Relaxed structures: Pnma BaCO3(100) on P4bm Ba2TiSi2O8(100)

1 cell of BaCO3(100) on 1 of Ba2TiSi2O8(100), with [010] along [001]; the film is strained by −3.1% and −4.3% in the plane and +5.9% along its normal. The learned potential PET-MAD placed the film on the substrate, for up to three pairs of terminations. DFT then relaxed up to 6 Å on each side of the interface, with the rest of the substrate held and the rest of the film rigid, and the same atoms of each slab alone.

The interface (22 Ba, 12 C, 76 O, 10 Si and 5 Ti atoms), relaxed in r2SCAN+rVV10:
125
Lattice="5.1564 0 0 0 8.5344 0 0 0 56" pbc="T T F"
O 2.986 4.751 7.402
Ba 5.014 3.492 8.142
Si 2.449 5.61 8.629
O 0.863 5.601 8.827
O 3.02 7.144 8.909
Ti 2.59 0.077 9.984
O 3.157 1.969 9.982
O 3.089 4.696 9.972
O 0.936 0.11 10.266
O 0.938 3.299 10.746
Si 2.534 3.327 10.745
Ba 0.015 5.88 11.233
O 3.285 7.959 11.6
O 3.176 3.444 12.248
Ba 0.011 1.587 12.549
Si 2.621 7.442 13.008
O 1.043 7.458 13.061
O 3.326 6.033 13.393
O 3.251 0 14.052
O 1.063 4.267 14.052
Ti 2.764 4.267 14.052
O 3.326 2.501 14.711
O 1.052 1.073 15.126
Si 2.644 1.093 15.145
Ba 5.144 7.056 15.53
O 3.326 4.926 15.818
O 3.326 0.659 16.553
Ba 5.144 2.789 16.841
O 1.052 5.341 17.246
Si 2.644 5.36 17.226
O 3.326 6.768 17.66
O 1.063 0 18.319
Ti 2.764 0 18.319
O 3.251 4.267 18.319
O 3.326 1.766 18.979
O 1.052 3.194 19.393
Si 2.644 3.174 19.412
Ba 5.144 5.745 19.797
O 3.326 7.875 20.085
O 3.326 3.608 20.82
Ba 5.144 1.478 21.108
Si 2.644 7.441 21.494
O 1.052 7.461 21.513
O 3.326 6.033 21.927
O 3.251 0 22.587
O 1.063 4.267 22.587
Ti 2.764 4.267 22.587
O 3.326 2.501 23.246
O 1.044 1.074 23.645
Si 2.632 1.097 23.668
Ba 5.138 7.014 24.02
O 3.289 4.986 24.335
O 3.283 0.623 25.092
Ba 0.009 2.62 25.55
O 1.009 5.294 25.77
Si 2.604 5.294 25.764
O 3.268 6.698 26.305
O 0.976 8.528 26.605
O 3.179 4.104 26.763
Ti 2.648 8.521 26.813
O 3.189 1.66 27.613
Si 2.622 3.147 28.064
O 1.031 3.28 28.112
Ba 5.044 5.706 28.096
O 2.685 7.599 28.749
O 3.413 3.778 29.321
C 1.833 8.202 29.573
O 0.753 7.566 29.866
O 2.094 0.792 30.07
Ba 4.661 1.571 30.522
Ba 2.335 5.494 31.014
O 4.901 5.511 31.867
O 0.823 3.559 31.961
C 4.887 4.232 32.074
O 3.788 3.636 32.319
O 3.327 0.472 32.816
C 2.21 8.383 32.949
O 1.096 0.479 32.996
O 2.224 7.09 33.114
Ba 2.187 2.677 34.199
Ba 4.787 7.07 34.202
O 4.766 2.808 35.267
C 4.765 4.098 35.344
O 0.733 4.728 35.37
O 3.642 4.73 35.365
O 1.064 7.898 36.354
O 3.31 7.897 36.353
C 2.187 8.529 36.381
O 2.188 1.27 36.495
Ba 2.189 5.618 37.485
Ba 4.765 1.349 37.562
O 4.765 5.538 38.558
O 0.733 3.632 38.692
O 3.642 3.631 38.694
C 4.766 4.262 38.668
O 1.065 0.465 39.684
O 3.312 0.464 39.685
C 2.188 8.367 39.705
O 2.186 7.091 39.802
Ba 2.186 2.741 40.809
Ba 4.766 7.01 40.882
O 4.764 2.822 41.884
C 4.765 4.098 41.986
O 0.733 4.728 42.012
O 3.642 4.73 42.008
O 1.064 7.898 42.997
O 3.31 7.897 42.995
C 2.187 8.529 43.024
O 2.188 1.27 43.138
Ba 2.188 5.613 44.127
Ba 4.765 1.347 44.234
O 4.768 5.563 45.223
O 0.724 3.633 45.321
O 3.654 3.635 45.331
C 4.768 4.273 45.313
O 1.067 0.485 46.407
O 3.296 0.482 46.392
C 2.181 8.38 46.401
O 2.179 7.09 46.471
Ba 2.187 2.844 47.54
Ba 4.757 6.951 47.484
O 4.769 2.848 48.53
O 0.719 4.793 48.508
O 3.655 4.789 48.534
C 4.766 4.136 48.553

The strained slab of Pnma BaCO3(100) alone (12 Ba, 12 C and 36 O atoms), relaxed in r2SCAN+rVV10:
60
Lattice="5.1564 0 0 0 8.5344 0 0 0 32" pbc="T T F"
O 2.189 1.265 6.692
O 1.075 7.856 6.663
O 3.298 7.852 6.69
C 2.187 8.511 6.655
Ba 4.767 1.259 7.668
Ba 2.179 5.684 7.684
O 4.758 5.556 8.695
O 0.718 3.629 8.82
O 3.643 3.627 8.804
C 4.758 4.266 8.795
O 1.075 0.455 9.858
O 3.304 0.455 9.865
O 2.188 7.057 9.949
C 2.189 8.349 9.869
Ba 2.188 2.744 10.951
Ba 4.767 7.017 11.053
O 4.766 2.816 12.051
C 4.767 4.102 12.157
O 0.735 4.732 12.183
O 3.644 4.734 12.178
O 1.065 7.902 13.168
O 3.312 7.901 13.166
C 2.189 8.533 13.195
O 2.19 1.273 13.308
Ba 2.19 5.622 14.298
Ba 4.766 1.353 14.376
O 4.767 5.542 15.371
O 0.735 3.636 15.505
O 3.644 3.634 15.507
C 4.767 4.266 15.481
O 1.066 0.469 16.497
O 3.314 0.468 16.498
C 2.189 8.371 16.518
O 2.188 7.095 16.615
Ba 2.187 2.745 17.622
Ba 4.767 7.014 17.695
O 4.766 2.826 18.697
C 4.767 4.102 18.8
O 0.735 4.732 18.826
O 3.644 4.734 18.821
O 1.065 7.902 19.81
O 3.312 7.901 19.808
C 2.189 8.533 19.837
O 2.19 1.273 19.951
Ba 2.19 5.617 20.94
Ba 4.767 1.351 21.047
O 4.77 5.567 22.036
O 0.726 3.637 22.134
O 3.655 3.639 22.144
C 4.769 4.277 22.127
O 1.069 0.489 23.22
O 3.297 0.486 23.205
C 2.183 8.384 23.214
O 2.181 7.093 23.284
Ba 4.759 6.955 24.297
Ba 2.188 2.848 24.353
O 4.771 2.852 25.343
O 0.721 4.797 25.321
O 3.657 4.793 25.348
C 4.768 4.14 25.366
